Relaxed structures from a DFT study of one N2 molecule in organosilicate glass (SiCOH) with two methyl groups to three Si (modelled as Si27C18O45H54)

They can include metastable forms, forms that only their symmetry keeps from distorting, and reference structures, such as a clean host or a free molecule. Many lattices were held, and may come from another functional. Learned potentials proposed many of the starting structures, and made any amorphous part.

A cell of the film with one added N2 (18 C, 54 H, 2 N, 45 O and 27 Si atoms), relaxed in r2SCAN+rVV10:
146
Lattice="12.0142 -0.9735 0.2358 -0.9962 12.2226 0.3549 0.2379 0.334 12.0871" pbc="T T T"
O 0.557 6.198 0.357
H 6.226 2.904 0.451
H 3.531 1.726 0.647
Si 2.029 5.567 0.572
H 7.924 2.73 0.922
O 4.142 8.813 0.958
H 10.024 9.703 1.428
Si 11.227 5.493 1.464
H 9.258 11.283 1.637
O 7.933 6.005 1.792
H -0.404 8.768 2.049
O 2.31 5.367 2.147
O 10.783 4.111 2.203
C 9.782 10.481 2.16
H 11.43 1.055 2.336
O 5.776 7.355 2.424
H 9.702 1.366 2.504
C -0.551 7.779 2.491
Si 4.643 8.506 2.451
H 10.717 10.898 2.544
Si 7.277 6.995 2.877
H 1.595 9.766 2.945
C 10.664 1.429 3.023
O 8.142 8.344 3.033
H 0.305 7.558 3.137
O 5.218 9.873 3.094
H 7.32 3.691 3.333
H 3.374 2.757 3.387
H 10.582 6.851 3.376
O 3.424 7.977 3.37
H 0.665 11.194 3.431
Si 11.021 3.166 3.511
Si 8.763 9.765 3.515
H 7.614 1.963 3.618
Si 2.067 4.841 3.664
C 1.479 10.525 3.723
H 2.403 11.113 3.749
O 0.546 4.296 3.786
H 5.782 0.301 3.946
H 10.624 0.765 3.892
H 4.337 4.117 3.989
O 7.531 10.744 3.966
H 1.092 2.009 4.066
C 7.359 2.912 4.101
C 3.367 3.609 4.072
O 7.252 6.185 4.268
Si 6.001 10.404 4.423
H 0.613 0.355 4.483
H 6.358 2.806 4.532
O 10.047 3.64 4.72
O 2.217 6.097 4.697
H 2.262 0.901 4.816
C 1.215 1.214 4.801
O 9.682 9.499 4.83
Si 3.084 7.441 4.863
H 3.266 3.241 5.096
C 5.115 11.86 5.106
H 6.727 0.219 5.442
Si 8.598 3.329 5.4
O -0.299 9.017 5.419
Si 1.158 9.74 5.361
O 6.072 9.191 5.517
Si 7.927 6.201 5.74
O 9.326 7.005 5.691
O 4.436 7.149 5.713
O 2.256 8.575 5.651
H 4.225 11.522 5.651
Si 10.155 8.376 5.892
O 8.166 4.685 6.213
Si 0.616 1.699 6.468
O 8.684 2.121 6.47
Si 5.628 7.96 6.464
O 1.263 10.837 6.544
H 7.932 11.191 6.459
O 11.043 1.028 6.623
O 6.878 6.955 6.717
H 4.787 4.923 6.846
O 1.379 3.018 7.056
H 5.83 3.528 7.146
Si 9.555 1.01 7.279
H 1.216 6.141 7.271
O 9.944 8.962 7.377
O 0.86 0.453 7.494
C 4.989 4.105 7.543
C 7.835 11.553 7.486
H 4.11 3.452 7.561
H 2.864 5.729 7.745
H 6.782 11.499 7.777
O 5.17 8.469 7.927
H 3.87 0.385 7.972
Si 0.827 11.375 8.023
C 1.82 5.681 8.06
H 8.402 10.86 8.115
H 11.167 6.312 8.287
Si 1.232 3.968 8.38
N 6.355 1.159 8.701
O -0.023 10.221 8.793
O 9.627 1.42 8.853
Si 10.506 8.591 8.871
C 2.356 11.841 8.916
O 11.683 3.071 9.042
H 1.706 6.287 8.967
H 9.568 6.334 9.032
H 3.04 10.997 9.049
C 10.572 6.77 9.087
Si 5.438 4.682 9.241
O 5.382 6.298 9.41
Si 5.565 7.894 9.403
H 3.126 0.054 9.537
O 2.068 3.238 9.579
O 6.927 4.122 9.569
O 7.089 8.308 9.739
N 6.203 0.841 9.756
Si 10.424 2.441 9.843
O 9.511 9.337 9.916
H 11.012 6.469 10.043
O 9.435 3.664 10.233
O 4.453 4.058 10.377
O 4.578 8.607 10.466
H 7.354 11.391 10.515
H 1.503 9.126 10.61
Si 8.127 9.083 10.725
Si 7.979 4.081 10.799
Si 3.037 3.445 10.865
H 11.573 0.667 11.098
H 3.928 1.165 11.223
O 8.059 5.612 11.341
C 7.449 10.674 11.335
C 10.979 1.55 11.356
H 2.257 10.505 11.425
C 2.048 9.435 11.507
C 3.287 1.861 11.77
Si 3.607 8.502 11.758
H 6.466 10.539 11.799
H 10.119 1.223 11.949
H 7.433 1.913 11.873
O 2.335 4.49 11.896
H 2.33 1.366 11.969
H 11.59 2.211 11.981
O 3.358 6.92 12.05
O 8.48 8.116 11.99
H 8.122 11.111 12.078
C 7.46 2.965 12.173
Si 8.772 6.582 12.393
H 1.386 9.291 12.367
O 10.353 6.27 12.456

A cell of the film with one added N2 (18 C, 54 H, 2 N, 45 O and 27 Si atoms), relaxed in r2SCAN+rVV10:
146
Lattice="12.0142 -0.9735 0.2358 -0.9962 12.2226 0.3549 0.2379 0.334 12.0871" pbc="T T T"
N 5.327 -0.411 0.314
H 6.271 2.773 0.406
O 0.571 6.293 0.42
H 1.202 8.973 0.352
H 3.234 1.712 0.598
Si 2.022 5.599 0.565
H 7.981 2.611 0.847
O 4.222 8.796 0.964
N 5.401 0.044 1.326
H 10.032 9.694 1.438
Si 11.204 5.5 1.485
H 9.221 11.255 1.616
O 7.95 6.004 1.801
O 2.339 5.301 2.116
H -0.507 8.767 2.138
O 10.801 4.085 2.185
C 9.769 10.479 2.155
H 11.412 1.037 2.308
H 9.689 1.347 2.519
O 5.78 7.3 2.48
Si 4.668 8.47 2.471
H 10.692 10.929 2.53
C 11.36 6.789 2.784
Si 7.299 6.977 2.902
C 10.663 1.408 3.014
O 8.133 8.346 3.039
H 1.582 9.743 2.951
O 5.246 9.825 3.133
H 0.186 7.537 3.214
O 3.409 7.963 3.347
H 3.393 2.717 3.383
H 7.337 3.66 3.353
H 10.461 6.802 3.408
H 0.665 11.181 3.437
Si 11.036 3.143 3.496
Si 8.766 9.763 3.522
Si 2.087 4.803 3.642
H 7.615 1.933 3.659
C 1.476 10.508 3.725
H 2.405 11.089 3.743
O 0.563 4.264 3.762
H 10.643 0.742 3.882
H 5.759 0.249 4.013
H 1.072 1.967 4.036
H 4.356 4.082 3.969
O 7.542 10.743 3.991
C 7.376 2.892 4.131
C 3.387 3.575 4.062
O 7.318 6.163 4.289
H 0.615 0.32 4.499
Si 6.021 10.374 4.459
H 6.378 2.802 4.572
O 10.073 3.624 4.712
O 2.23 6.069 4.665
H 2.265 0.888 4.789
C 1.216 1.191 4.786
Si 3.084 7.42 4.842
O 9.698 9.488 4.824
H 3.29 3.216 5.089
C 5.113 11.805 5.161
Si 8.634 3.312 5.413
O -0.293 9.014 5.443
Si 1.166 9.728 5.369
H 6.724 0.165 5.497
O 6.126 9.154 5.543
O 2.255 8.548 5.639
O 4.444 7.141 5.684
H 4.236 11.444 5.714
Si 7.953 6.182 5.778
O 9.327 7.025 5.774
Si 10.166 8.397 5.919
O 8.216 4.666 6.237
Si 0.651 1.706 6.457
O 8.737 2.101 6.477
Si 5.633 7.925 6.468
O 1.289 10.822 6.552
H 7.814 11.16 6.584
O 11.056 0.905 6.666
O 6.86 6.896 6.737
H 4.916 4.896 6.819
O 1.329 3.107 6.952
H 5.741 3.388 7.223
H 1.194 6.252 7.156
Si 9.571 0.986 7.32
O 9.977 9.038 7.384
O 1.049 0.538 7.524
H 4.008 3.559 7.539
C 4.965 4.088 7.553
H 2.842 5.813 7.615
C 7.756 11.569 7.596
C 1.798 5.78 7.937
O 5.16 8.434 7.925
H 6.706 11.604 7.904
H 4.069 0.24 7.993
Si 0.917 11.392 8.037
H 8.285 10.868 8.247
Si 1.201 4.073 8.265
H 11.212 6.385 8.309
H 1.7 6.383 8.848
O -0.01 10.307 8.825
O 9.665 1.449 8.877
O 11.66 3.181 8.949
Si 10.526 8.665 8.884
C 2.494 11.724 8.916
H 9.609 6.395 9.044
H 3.104 10.82 9.019
C 10.608 6.843 9.101
Si 5.412 4.666 9.252
O 5.356 6.282 9.431
Si 5.562 7.876 9.407
O 2.046 3.353 9.46
O 6.904 4.113 9.567
O 7.092 8.283 9.733
Si 10.452 2.527 9.809
O 9.496 9.379 9.918
H 2.312 12.139 9.909
H 11.045 6.554 10.062
O 9.44 3.734 10.187
O 4.425 4.034 10.386
O 4.586 8.614 10.463
H 7.054 11.281 10.555
Si 8.118 9.075 10.723
H 1.529 9.195 10.677
Si 2.95 3.502 10.796
Si 7.977 4.083 10.777
H 11.68 0.818 11.073
H 3.663 1.174 11.162
C 11.066 1.688 11.33
O 8.019 5.599 11.363
C 7.395 10.633 11.368
H 2.306 10.545 11.521
C 2.089 9.475 11.574
C 3.04 1.899 11.689
H 7.509 1.865 11.719
H 2.041 1.47 11.815
O 2.252 4.574 11.8
Si 3.641 8.517 11.776
H 10.225 1.342 11.941
H 11.666 2.374 11.939
H 8.142 11.187 11.944
O 8.496 8.101 11.976
H 6.54 10.418 12.018
C 7.508 2.891 12.101
O 3.373 6.94 12.066
O 10.345 6.238 12.445
Si 8.767 6.568 12.391

A cell of the film with one added N2 (18 C, 54 H, 2 N, 45 O and 27 Si atoms), relaxed in r2SCAN+rVV10:
146
Lattice="12.0142 -0.9735 0.2358 -0.9962 12.2226 0.3549 0.2379 0.334 12.0871" pbc="T T T"
H 1.101 8.907 0.307
O 0.531 6.051 0.363
H 7.633 2.081 0.501
H 3.538 1.637 0.571
Si 2.042 5.519 0.588
O 4.137 8.829 0.947
N 5.231 4.619 1.202
H 10.014 9.768 1.44
Si 11.208 5.414 1.461
N 5.287 3.6 1.646
H 9.223 11.339 1.635
O 7.987 6.019 1.893
H -0.436 8.742 1.923
O 2.315 5.316 2.165
C 9.76 10.55 2.165
O 10.752 4.09 2.287
H 11.364 1.054 2.447
O 5.808 7.41 2.411
C -0.55 7.77 2.413
Si 4.649 8.536 2.44
H 10.691 10.982 2.542
H 9.645 1.385 2.644
Si 7.292 7.045 2.914
H 1.576 9.806 2.95
H 0.333 7.594 3.037
C 10.616 1.435 3.148
O 8.156 8.396 3.052
O 5.205 9.914 3.077
H 10.605 6.857 3.325
H 7.434 3.694 3.42
O 3.435 7.992 3.357
H 0.652 11.239 3.428
H 3.408 2.77 3.524
Si 8.754 9.83 3.528
Si 11.01 3.171 3.608
Si 2.064 4.845 3.701
C 1.465 10.571 3.723
H 2.391 11.155 3.742
H 7.655 1.97 3.773
O 0.549 4.291 3.833
H 5.777 0.363 3.925
H 10.583 0.771 4.017
O 7.51 10.793 3.976
H 1.073 2.004 4.086
C 7.415 2.942 4.216
C 3.347 3.63 4.197
H 4.319 4.136 4.188
O 7.215 6.261 4.319
Si 5.974 10.451 4.411
H 0.592 0.358 4.527
H 6.394 2.887 4.607
C 6.077 -0.316 4.728
O 2.195 6.14 4.686
H 2.248 0.902 4.833
C 1.202 1.218 4.827
O 10.084 3.686 4.839
O 9.68 9.58 4.841
Si 3.076 7.474 4.851
H 3.163 3.273 5.213
H 6.681 0.248 5.444
O -0.315 9.06 5.403
Si 1.144 9.78 5.359
Si 8.633 3.395 5.523
O 6.035 9.243 5.512
O 2.248 8.615 5.629
H 4.173 11.57 5.6
O 9.299 7.091 5.711
O 4.421 7.181 5.71
Si 7.908 6.279 5.783
Si 10.148 8.45 5.898
O 8.17 4.774 6.274
Si 0.635 1.723 6.499
Si 5.593 8.018 6.466
O 8.735 2.23 6.642
O 1.242 10.852 6.565
H 7.78 11.294 6.581
O 11.05 1.005 6.687
H 5.041 4.854 6.709
O 6.854 7.034 6.754
O 1.381 3.077 7.032
H 5.729 3.303 7.207
H 1.246 6.211 7.249
Si 9.586 1.061 7.393
O 9.957 9.041 7.384
H 4.01 3.629 7.459
C 5.006 4.08 7.48
O 0.952 0.518 7.552
H 2.914 5.783 7.633
C 7.75 11.657 7.613
O 5.11 8.537 7.918
H 6.706 11.693 7.942
H 3.983 0.282 8.028
C 1.887 5.743 8.003
Si 0.855 11.392 8.056
H 8.28 10.918 8.222
Si 1.288 4.04 8.35
H 11.197 6.358 8.269
O -0.047 10.279 8.835
H 1.828 6.349 8.916
Si 10.494 8.629 8.877
C 2.42 11.751 8.944
O 9.747 1.441 8.968
O 11.751 3.171 9.043
H 9.581 6.357 8.971
H 3.047 10.86 9.047
C 10.579 6.804 9.056
Si 5.457 4.711 9.155
O 5.252 6.315 9.325
O 7.004 4.301 9.42
Si 5.488 7.905 9.376
O 2.136 3.306 9.536
O 7.027 8.252 9.717
Si 10.516 2.552 9.883
O 9.454 9.305 9.928
H 2.219 12.16 9.936
H 10.995 6.496 10.021
O 9.491 3.776 10.172
O 4.558 4.011 10.323
O 4.519 8.607 10.46
H 1.465 9.132 10.633
H 7.125 11.213 10.621
Si 7.968 3.984 10.683
Si 8.08 8.973 10.73
Si 3.123 3.439 10.817
H 7.672 1.583 11.035
H 4.037 1.165 11.109
H 11.729 0.902 11.233
C 11.094 1.77 11.447
C 7.389 10.522 11.43
C 1.999 9.428 11.541
H 2.181 10.505 11.492
C 7.404 2.484 11.599
O 7.936 5.322 11.604
C 3.352 1.816 11.659
H 6.32 2.48 11.735
H 2.398 1.291 11.779
Si 3.57 8.51 11.771
O 2.462 4.461 11.896
O 8.442 7.914 11.911
H 11.673 2.484 12.044
H 6.49 10.331 12.025
H 10.248 1.43 12.052
O 3.312 6.938 12.083
H 8.126 11.025 12.063
O 10.319 6.117 12.439
Si 8.734 6.424 12.445

A cell of the film with one added N2 (18 C, 54 H, 2 N, 45 O and 27 Si atoms), relaxed in r2SCAN+rVV10:
146
Lattice="12.0142 -0.9735 0.2358 -0.9962 12.2226 0.3549 0.2379 0.334 12.0871" pbc="T T T"
O 0.528 6.047 0.349
H 3.843 1.679 0.505
Si 2.03 5.493 0.58
H 7.856 2.446 0.659
O 4.097 8.739 0.949
Si 11.21 5.429 1.447
H 9.898 9.7 1.379
H 9.145 11.288 1.567
O 7.975 6.02 1.823
H -0.446 8.775 1.85
C 9.684 10.499 2.095
O 2.315 5.384 2.163
O 10.759 4.125 2.311
H 11.37 1.051 2.431
O 5.768 7.318 2.404
C -0.555 7.814 2.362
Si 4.628 8.463 2.436
H 10.635 10.916 2.438
H 9.653 1.395 2.63
Si 7.269 6.994 2.889
H 1.557 9.77 2.885
H 0.329 7.654 2.989
O 5.207 9.85 3.035
C 10.625 1.44 3.132
O 8.084 8.373 3.055
H 3.342 2.706 3.303
H 10.601 6.911 3.274
O 3.434 7.948 3.393
H 0.746 11.25 3.424
H 7.419 3.555 3.501
Si 8.706 9.811 3.488
Si 11.031 3.172 3.606
Si 2.1 4.809 3.668
C 1.52 10.52 3.679
H 2.483 11.041 3.685
O 0.578 4.273 3.809
H 5.728 0.33 3.891
H 7.708 1.853 3.918
H 4.368 4.028 3.887
O 7.479 10.795 3.943
H 10.588 0.777 4.003
C 3.39 3.546 4.003
H 1.044 2.02 4.125
C 7.452 2.836 4.327
O 7.235 6.183 4.282
Si 5.949 10.421 4.37
H 0.584 0.362 4.545
O 2.281 6.035 4.729
H 2.241 0.911 4.827
C 1.194 1.221 4.849
H 6.447 2.769 4.755
O 9.664 9.576 4.779
O 10.121 3.66 4.859
Si 3.093 7.413 4.883
H 3.323 3.159 5.023
C 5.016 11.853 5.038
O -0.315 9.077 5.346
Si 1.169 9.739 5.312
H 6.589 0.178 5.433
O 6.039 9.23 5.483
H 4.098 11.495 5.521
Si 8.689 3.371 5.586
O 9.319 7.075 5.629
O 2.212 8.532 5.632
Si 7.934 6.257 5.744
O 4.436 7.173 5.76
Si 10.145 8.448 5.83
O 8.209 4.771 6.283
Si 0.661 1.683 6.546
Si 5.63 8.019 6.466
O 1.305 10.829 6.498
H 7.703 11.383 6.606
H 4.998 4.812 6.688
O 6.898 7.036 6.714
O 11.068 0.903 6.79
O 8.834 2.27 6.76
O 1.36 3.055 7.093
H 5.676 3.267 7.221
O 9.939 9.031 7.316
H 3.953 3.599 7.439
H 1.257 6.176 7.354
Si 9.612 1.041 7.497
C 4.949 4.048 7.47
O 1.065 0.469 7.555
H 2.92 5.733 7.733
C 7.694 11.687 7.658
O 5.2 8.572 7.923
H 4.08 0.121 8.013
Si 0.923 11.314 8.008
H 6.654 11.753 7.994
C 1.894 5.695 8.104
H 11.137 6.306 8.176
H 8.194 10.891 8.218
Si 1.266 3.996 8.425
O -0.018 10.192 8.727
Si 10.497 8.594 8.793
H 9.528 6.344 8.896
C 2.491 11.603 8.918
H 1.836 6.294 9.022
C 10.537 6.767 8.969
H 3.09 10.691 9.01
O 9.784 1.391 9.081
O 11.733 3.164 9.12
Si 5.394 4.708 9.138
O 5.28 6.323 9.258
O 6.911 4.228 9.435
Si 5.536 7.903 9.375
O 2.08 3.219 9.613
O 7.068 8.224 9.771
H 10.958 6.449 9.928
O 9.489 9.297 9.855
H 2.301 12.003 9.916
Si 10.467 2.593 9.951
O 9.401 3.808 10.082
O 4.463 4.098 10.323
O 4.547 8.582 10.455
H 7.006 11.18 10.519
N 12.043 -0.648 10.579
H 1.478 9.087 10.58
Si 7.93 4.101 10.682
Si 8.136 9.018 10.709
Si 3.101 3.414 10.861
H 4.072 1.156 11.049
C 7.438 10.596 11.338
N -0.226 11.991 11.311
H 7.378 1.812 11.442
O 7.942 5.557 11.409
C 2.001 9.358 11.502
H 2.185 10.434 11.485
C 10.938 2.048 11.649
H 11.935 1.606 11.688
C 3.486 1.819 11.693
Si 3.569 8.441 11.74
H 8.219 11.209 11.797
C 7.406 2.81 11.893
H 2.582 1.287 12.003
H 10.221 1.318 12.04
O 2.41 4.386 11.97
O 3.32 6.855 12.004
O 8.557 8.054 11.956
H 6.652 10.413 12.079
H 10.932 2.913 12.319
H 6.407 3.04 12.276
H 1.326 9.156 12.34
O 10.322 6.101 12.413
Si 8.761 6.515 12.394

A cell of the film with one added N2 (18 C, 54 H, 2 N, 45 O and 27 Si atoms), relaxed in r2SCAN+rVV10:
146
Lattice="12.0142 -0.9735 0.2358 -0.9962 12.2226 0.3549 0.2379 0.334 12.0871" pbc="T T T"
O 0.525 6.2 0.292
H 6.204 2.935 0.416
Si 1.997 5.567 0.504
H 3.505 1.726 0.579
H 7.906 2.735 0.865
O 4.117 8.805 0.885
Si 11.193 5.491 1.397
H 10.002 9.699 1.362
H 9.244 11.284 1.572
O 7.904 6.004 1.722
H -0.439 8.762 2
O 10.747 4.105 2.128
O 2.283 5.374 2.078
C 9.761 10.477 2.095
H 11.4 1.049 2.272
H 9.672 1.36 2.439
O 5.749 7.353 2.358
Si 4.615 8.504 2.381
H 10.698 10.888 2.481
C 11.425 6.795 2.67
Si 7.25 6.994 2.809
H 1.56 9.767 2.876
C 10.634 1.425 2.957
O 8.116 8.342 2.963
O 5.191 9.872 3.02
H 0.263 7.544 3.084
H 3.345 2.765 3.315
H 7.289 3.695 3.266
H 10.54 6.836 3.314
O 3.395 7.978 3.301
Si 10.99 3.164 3.439
Si 8.736 9.764 3.446
H 0.639 11.201 3.359
H 7.578 1.967 3.549
Si 2.036 4.846 3.595
O 0.514 4.3 3.711
C 1.447 10.528 3.652
H 2.376 11.11 3.678
H 10.595 0.764 3.829
H 5.75 0.296 3.874
H 4.306 4.125 3.918
O 7.503 10.743 3.892
H 1.064 2.016 4.003
C 7.326 2.916 4.034
C 3.338 3.616 4.002
O 7.227 6.184 4.199
Si 5.973 10.402 4.349
H 0.587 0.361 4.415
H 6.325 2.812 4.465
O 10.017 3.638 4.649
O 2.182 6.102 4.629
C 1.187 1.22 4.736
H 2.234 0.909 4.752
Si 3.052 7.444 4.793
O 9.649 9.5 4.766
H 3.24 3.245 5.026
C 5.089 11.858 5.034
Si 8.569 3.329 5.33
Si 1.126 9.745 5.292
H 6.705 0.22 5.364
O -0.33 9.021 5.354
O 6.046 9.186 5.441
O 9.295 7.007 5.63
O 4.402 7.15 5.645
O 2.225 8.581 5.579
H 4.202 11.521 5.585
Si 7.898 6.201 5.674
Si 10.123 8.38 5.829
O 8.14 4.685 6.145
Si 0.586 1.701 6.403
O 8.653 2.12 6.4
Si 5.597 7.96 6.393
H 7.906 11.183 6.395
O 1.232 10.842 6.475
O 11.011 1.025 6.557
O 6.845 6.952 6.647
H 4.687 4.92 6.8
O 1.344 3.023 6.992
H 5.833 3.599 7.05
Si 9.523 1.008 7.21
H 1.186 6.138 7.199
O 9.912 8.966 7.313
O 0.833 0.456 7.43
C 7.8 11.552 7.419
H 4.134 3.394 7.505
C 4.964 4.108 7.478
H 2.828 5.742 7.708
H 6.745 11.504 7.702
H 3.843 0.385 7.908
O 5.143 8.473 7.855
C 1.777 5.685 8.002
Si 0.799 11.377 7.955
H 8.36 10.862 8.057
H 11.129 6.316 8.226
Si 1.198 3.969 8.317
N 6.321 1.152 8.655
O -0.051 10.223 8.725
O 9.592 1.42 8.784
Si 10.476 8.598 8.807
C 2.33 11.839 8.849
H 1.64 6.293 8.904
O 11.65 3.067 8.983
H 9.532 6.343 8.975
C 10.537 6.776 9.026
H 3.013 10.993 8.977
Si 5.41 4.685 9.177
O 5.367 6.302 9.338
Si 5.539 7.899 9.332
H 3.1 0.046 9.472
O 2.037 3.237 9.514
O 6.893 4.114 9.513
N 6.196 0.837 9.714
O 7.061 8.321 9.669
Si 10.39 2.434 9.78
O 9.484 9.346 9.854
H 10.979 6.477 9.981
O 9.402 3.655 10.177
O 4.415 4.075 10.312
O 4.547 8.606 10.393
H 1.474 9.134 10.542
H 7.363 11.415 10.47
Si 7.948 4.081 10.74
Si 8.098 9.092 10.66
Si 3.005 3.448 10.799
H 11.54 0.654 11.028
H 3.913 1.175 11.15
C 10.941 1.534 11.289
O 8.032 5.616 11.269
C 7.418 10.679 11.278
C 2.02 9.436 11.441
H 2.233 10.507 11.365
C 3.266 1.863 11.7
Si 3.577 8.498 11.686
H 6.416 10.546 11.7
H 7.381 1.925 11.831
O 2.297 4.487 11.833
H 10.079 1.201 11.875
H 2.312 1.359 11.894
H 11.547 2.193 11.922
O 8.447 8.118 11.922
O 3.325 6.916 11.973
C 7.428 2.978 12.126
H 8.066 11.091 12.057
Si 8.742 6.585 12.323
H 1.359 9.289 12.3
O 10.323 6.276 12.388

A cell of the film with one added N2 (18 C, 54 H, 2 N, 45 O and 27 Si atoms), relaxed in r2SCAN+rVV10:
146
Lattice="12.0142 -0.9735 0.2358 -0.9962 12.2226 0.3549 0.2379 0.334 12.0871" pbc="T T T"
N 5.329 -0.389 0.331
O 10.096 5.951 0.411
H 1.194 9.004 0.392
H 6.308 2.817 0.507
O 0.554 6.313 0.479
Si 2.002 5.613 0.615
H 3.228 1.741 0.668
H 8.022 2.701 0.945
O 4.196 8.821 1.017
N 5.428 0.051 1.347
Si 11.186 5.535 1.539
H 9.962 9.722 1.472
H 9.148 11.281 1.65
O 7.921 6.037 1.832
O 10.77 4.124 2.241
O 2.325 5.293 2.161
H -0.508 8.801 2.178
C 9.703 10.509 2.187
H 11.359 1.061 2.346
O 5.747 7.318 2.531
Si 4.629 8.482 2.525
H 9.639 1.386 2.56
H 10.629 10.963 2.551
C 11.35 6.828 2.832
Si 7.269 6.996 2.944
H 1.587 9.767 2.987
C 10.615 1.439 3.054
O 8.094 8.37 3.091
O 5.185 9.835 3.209
H 0.172 7.575 3.266
H 3.373 2.714 3.438
H 7.319 3.665 3.423
O 3.366 7.955 3.382
Si 11.007 3.167 3.542
H 10.449 6.854 3.453
H 0.675 11.208 3.469
Si 8.717 9.794 3.565
H 7.601 1.941 3.743
Si 2.065 4.8 3.687
O 0.54 4.264 3.797
C 1.48 10.53 3.762
H 2.412 11.106 3.789
H 10.59 0.771 3.921
H 4.332 4.082 4.025
O 7.488 10.764 4.04
H 5.722 0.276 4.065
H 1.034 1.973 4.076
C 3.363 3.573 4.114
C 7.363 2.903 4.208
O 7.3 6.173 4.325
H 0.578 0.327 4.544
Si 5.972 10.395 4.522
H 6.366 2.816 4.654
O 2.204 6.064 4.713
H 2.233 0.891 4.816
C 1.184 1.196 4.825
O 10.06 3.65 4.769
Si 3.05 7.421 4.882
O 9.661 9.532 4.862
H 3.262 3.217 5.143
C 5.069 11.834 5.216
Si 1.149 9.747 5.401
H 6.685 0.193 5.549
Si 8.625 3.34 5.48
O -0.322 9.058 5.465
O 6.084 9.185 5.616
O 4.415 7.155 5.72
O 2.215 8.547 5.674
Si 7.932 6.21 5.815
O 9.298 7.066 5.804
H 4.19 11.481 5.77
Si 10.138 8.437 5.949
O 8.207 4.701 6.289
Si 0.637 1.712 6.501
Si 5.597 7.936 6.517
O 8.736 2.144 6.56
O 1.286 10.834 6.59
H 7.786 11.208 6.617
O 11.043 0.92 6.721
O 6.833 6.916 6.771
H 4.864 4.904 6.9
O 1.326 3.109 6.997
H 1.198 6.252 7.215
H 5.777 3.438 7.266
Si 9.562 1.008 7.383
O 9.96 9.07 7.419
O 1.038 0.542 7.564
H 4.043 3.509 7.616
C 4.971 4.089 7.62
C 7.733 11.599 7.637
H 2.848 5.804 7.659
H 6.684 11.637 7.947
H 4.067 0.236 8.026
C 1.806 5.774 7.989
O 5.118 8.416 7.982
Si 0.909 11.399 8.075
Si 1.203 4.07 8.313
H 11.182 6.403 8.329
H 8.259 10.883 8.273
O 9.667 1.449 8.946
H 1.719 6.373 8.903
Si 10.511 8.683 8.915
O -0.019 10.311 8.857
O 11.661 3.183 8.999
C 2.486 11.73 8.955
H 9.581 6.417 9.067
C 10.582 6.86 9.123
H 3.09 10.823 9.067
Si 5.412 4.661 9.323
O 2.045 3.343 9.507
O 5.372 6.278 9.502
Si 5.553 7.875 9.46
O 6.896 4.093 9.649
O 7.084 8.303 9.757
Si 10.455 2.536 9.867
H 2.307 12.156 9.944
O 9.488 9.401 9.953
H 11.02 6.564 10.082
O 9.445 3.746 10.24
O 4.413 4.038 10.452
O 4.588 8.613 10.525
H 7.014 11.297 10.556
Si 8.104 9.103 10.749
H 1.515 9.211 10.718
Si 7.988 4.102 10.843
Si 2.934 3.511 10.852
H 11.69 0.839 11.139
H 3.607 1.173 11.243
C 11.076 1.71 11.392
O 8.028 5.633 11.389
C 7.372 10.664 11.374
H 2.307 10.56 11.549
C 2.08 9.492 11.611
C 3.013 1.922 11.77
O 2.224 4.599 11.83
Si 3.628 8.53 11.827
H 2.006 1.518 11.923
H 7.566 1.904 11.854
H 8.116 11.237 11.935
H 10.24 1.369 12.011
H 11.679 2.402 11.991
O 8.475 8.138 12.013
H 6.526 10.448 12.034
O 3.356 6.956 12.127
C 7.547 2.941 12.204
Si 8.754 6.607 12.429
